Relaxed structures: Pm-3m PrMg(111) on Pm-3m YB6(111)

1 cell of PrMg(111) on 1 of YB6(111), with [01-1] along [10-1]; the film is strained by +4.5% and +4.5% in the plane and −1.9% along its normal. The learned potential PET-MAD placed the film on the substrate, for up to three pairs of terminations. DFT then relaxed up to 6 Å on each side of the interface, with the rest of the substrate held and the rest of the film rigid, and the same atoms of each slab alone.

The interface (30 B, 6 Mg, 6 Pr and 5 Y atoms), relaxed in r2SCAN+rVV10:
47
Lattice="5.7783 0 0 -2.8891 5.0042 0 0 0 38.4" pbc="T T F"
B 0.805 0.461 7.434
B 4.979 0.457 7.441
B 2.894 4.079 7.438
Y -0.009 3.337 8.023
B 2.036 1.175 8.164
B 3.747 1.173 8.165
B 2.892 2.652 8.163
B 2.888 0.673 9.62
B 2.029 2.165 9.618
B 3.75 2.163 9.62
Y 0.002 0.001 10.117
B -0.88 2.828 10.558
B 0.878 2.829 10.557
B -0.002 4.349 10.558
B 0.001 2.334 11.967
B -0.866 3.837 11.967
B 0.868 3.836 11.966
Y 2.889 1.668 12.421
B 0 1.003 12.912
B -2.019 4.502 12.913
B 2.02 4.503 12.911
B 0.873 0.502 14.335
B 4.908 0.502 14.332
B 2.891 3.997 14.334
Y 0.01 3.33 15.192
B 2.02 1.163 15.293
B 3.765 1.163 15.294
B 2.892 2.674 15.293
B 2.894 0.624 16.718
B 1.996 2.184 16.718
B 3.796 2.186 16.717
Y 5.763 0.01 17.008
B -0.845 2.835 17.723
B 0.861 2.84 17.719
B 0.011 4.32 17.723
Pr 2.896 1.665 19.234
Mg 5.765 0.007 20.306
Pr -0.013 3.342 20.433
Mg 2.877 1.663 22.445
Pr 5.748 0.006 23.375
Mg -0.022 3.337 24.529
Pr 2.867 1.669 25.636
Mg 5.758 0 26.75
Pr -0.021 3.332 27.846
Mg 2.877 1.666 29.185
Pr 2.878 5 30.048
Mg -0.012 3.335 30.96

The strained slab of Pm-3m PrMg(111) alone (6 Mg and 6 Pr atoms), relaxed in r2SCAN+rVV10:
12
Lattice="5.7783 0 0 -2.8891 5.0042 0 0 0 25.6" pbc="T T F"
Pr 2.874 1.663 6.886
Mg 2.885 4.993 7.801
Pr -0.017 3.336 8.933
Mg 2.872 1.672 10.106
Pr 5.769 0.002 11.144
Mg -0.008 3.34 12.31
Pr 2.881 1.672 13.417
Mg 5.772 0.003 14.531
Pr -0.006 3.334 15.627
Mg 2.891 1.669 16.966
Pr -2.886 5.003 17.829
Mg 0.003 3.338 18.741

The interface (30 B, 6 Mg, 6 Pr and 5 Y atoms), relaxed in r2SCAN+rVV10:
47
Lattice="5.7783 0 0 -2.8891 5.0042 0 0 0 38.4" pbc="T T F"
B 0.805 0.461 7.346
B 2.894 4.079 7.348
B 4.979 0.457 7.351
Y -0.009 3.337 7.934
B 2.036 1.175 8.075
B 3.747 1.173 8.076
B 2.892 2.652 8.074
B 2.888 0.673 9.531
B 2.029 2.165 9.529
B 3.75 2.163 9.531
Y 0.002 0.001 10.028
B -0.88 2.828 10.469
B 0.878 2.829 10.468
B -0.002 4.349 10.469
B 0.001 2.334 11.878
B -0.866 3.837 11.878
B 0.868 3.836 11.877
Y 2.889 1.668 12.332
B 0.002 1.005 12.831
B -2.018 4.501 12.834
B 2.02 4.5 12.831
B 4.908 0.501 14.25
B 0.868 0.502 14.257
B 2.888 3.999 14.257
Y 0.014 3.33 15.057
B 2.019 1.162 15.208
B 3.76 1.164 15.2
B 2.891 2.673 15.208
B 2.899 0.635 16.625
B 2.01 2.175 16.63
B 3.788 2.176 16.625
Y 0.018 0.004 17.14
B -0.833 2.84 17.575
B 0.851 2.844 17.578
B 0.012 4.305 17.576
Mg 2.895 1.668 18.892
Pr -0.016 3.347 20.146
Mg 5.757 0.013 21.086
Pr 2.88 1.675 22.336
Mg -0.007 3.34 23.496
Pr 5.768 0.006 24.526
Mg 2.879 1.674 25.633
Pr -0.016 3.34 26.783
Mg 5.766 0.002 27.903
Pr 2.88 1.668 29.066
Mg -0.007 3.332 30.121
Pr 2.882 4.994 31.081

The strained slab of Pm-3m PrMg(111) alone (6 Mg and 6 Pr atoms), relaxed in r2SCAN+rVV10:
12
Lattice="5.7783 0 0 -2.8891 5.0042 0 0 0 25.6" pbc="T T F"
Mg 2.951 1.627 6.867
Pr 0.049 3.301 7.882
Mg -2.844 4.971 8.632
Pr 2.933 1.633 9.984
Mg 0.046 3.297 11.135
Pr -2.849 4.966 12.186
Mg 2.93 1.63 13.293
Pr 0.035 3.296 14.443
Mg -2.851 4.963 15.563
Pr 2.931 1.624 16.726
Mg 0.044 3.288 17.782
Pr -2.845 4.95 18.741
